Relaxed structures: SrFI on GaSe

In the stack, the two sheets are strained by up to about 3% to share a cell.

The stack (F20Ga30I20Se30Sr20), relaxed in r2SCAN+rVV10:
120
Lattice="13.4206 0 0 -0.2621 13.418 0 0 0 28.4696" pbc="T T F"
Se 7.754 0.293 6.982
Se 4.158 1.189 6.991
Se 0.561 2.085 6.995
Se 10.387 2.976 6.978
Se 6.789 3.87 6.989
Se 3.19 4.765 6.993
Se 13.017 5.657 6.978
Se 9.42 6.553 6.988
Se 5.822 7.45 6.991
Se 2.229 8.344 6.974
Se 12.052 9.241 6.983
Se 8.454 10.138 6.99
Se 4.859 11.028 6.979
Se 1.262 11.922 6.992
Se 11.085 12.817 6.999
Ga 11.493 7.159 8.15
Ga 13.416 0.007 8.168
Ga 9.813 0.907 8.163
Ga 6.229 1.79 8.163
Ga 2.628 2.688 8.17
Ga 12.444 3.588 8.163
Ga 8.859 4.471 8.159
Ga 5.258 5.372 8.164
Ga 1.656 6.275 8.154
Ga 7.892 8.058 8.16
Ga 4.287 8.955 8.157
Ga 0.702 9.836 8.158
Ga 10.52 10.734 8.167
Ga 6.918 11.639 8.162
Ga 3.334 12.524 8.16
Ga 13.416 0.005 10.599
Ga 9.817 0.903 10.602
Ga 6.227 1.791 10.604
Ga 2.63 2.686 10.604
Ga 12.448 3.582 10.601
Ga 8.857 4.47 10.593
Ga 5.261 5.369 10.591
Ga 1.664 6.274 10.581
Ga 11.495 7.167 10.572
Ga 7.895 8.061 10.583
Ga 4.292 8.95 10.586
Ga 0.699 9.834 10.59
Ga 10.521 10.73 10.597
Ga 6.92 11.634 10.597
Ga 3.33 12.527 10.594
Se 9.432 6.559 11.742
Se 7.755 0.286 11.784
Se 4.161 1.184 11.786
Se 0.562 2.083 11.788
Se 10.385 2.98 11.793
Se 6.788 3.876 11.78
Se 3.189 4.777 11.763
Se 13.019 5.672 11.751
Se 5.834 7.45 11.751
Se 2.236 8.34 11.771
Se 12.054 9.232 11.775
Se 8.449 10.13 11.773
Se 4.85 11.021 11.771
Se 1.259 11.911 11.764
Se 11.085 12.809 11.769
I 11.708 0.848 15.496
I 7.656 2.181 15.491
I 3.606 3.512 15.502
I 12.968 4.851 15.523
I 8.903 6.201 15.53
I 4.845 7.552 15.514
I 0.802 8.896 15.494
I 10.187 10.236 15.489
I 6.142 11.579 15.498
I 2.085 12.925 15.503
Sr 4.996 0.842 17.136
Sr 0.942 2.182 17.137
Sr 10.309 3.522 17.139
Sr 6.256 4.864 17.139
Sr 2.205 6.208 17.14
Sr 11.574 7.552 17.14
Sr 7.521 8.894 17.139
Sr 3.468 10.235 17.137
Sr 12.837 11.577 17.136
Sr 8.785 12.919 17.136
F 0.308 0.172 18.474
F 7.019 0.172 18.467
F 2.966 1.514 18.47
F 9.676 1.514 18.475
F 5.625 2.855 18.476
F 12.334 2.854 18.47
F 1.573 4.197 18.476
F 8.281 4.194 18.469
F 4.229 5.538 18.467
F 10.94 5.54 18.476
F 0.177 6.882 18.467
F 6.885 6.882 18.476
F 2.833 8.224 18.475
F 9.546 8.225 18.467
F 5.493 9.565 18.466
F 12.203 9.565 18.475
F 1.441 10.906 18.465
F 8.152 10.906 18.474
F 4.1 12.248 18.474
F 10.809 12.248 18.465
Sr 11.705 0.842 19.805
Sr 7.652 2.183 19.806
Sr 3.6 3.524 19.805
Sr 12.968 4.866 19.804
Sr 8.915 6.208 19.803
Sr 4.863 7.55 19.804
Sr 0.811 8.893 19.806
Sr 10.179 10.235 19.806
Sr 6.127 11.576 19.805
Sr 2.075 12.918 19.804
I 4.994 0.84 21.446
I 0.942 2.182 21.446
I 10.31 3.524 21.446
I 6.258 4.866 21.446
I 2.205 6.208 21.446
I 11.573 7.549 21.446
I 7.521 8.891 21.446
I 3.469 10.233 21.446
I 12.837 11.575 21.446
I 8.785 12.916 21.446
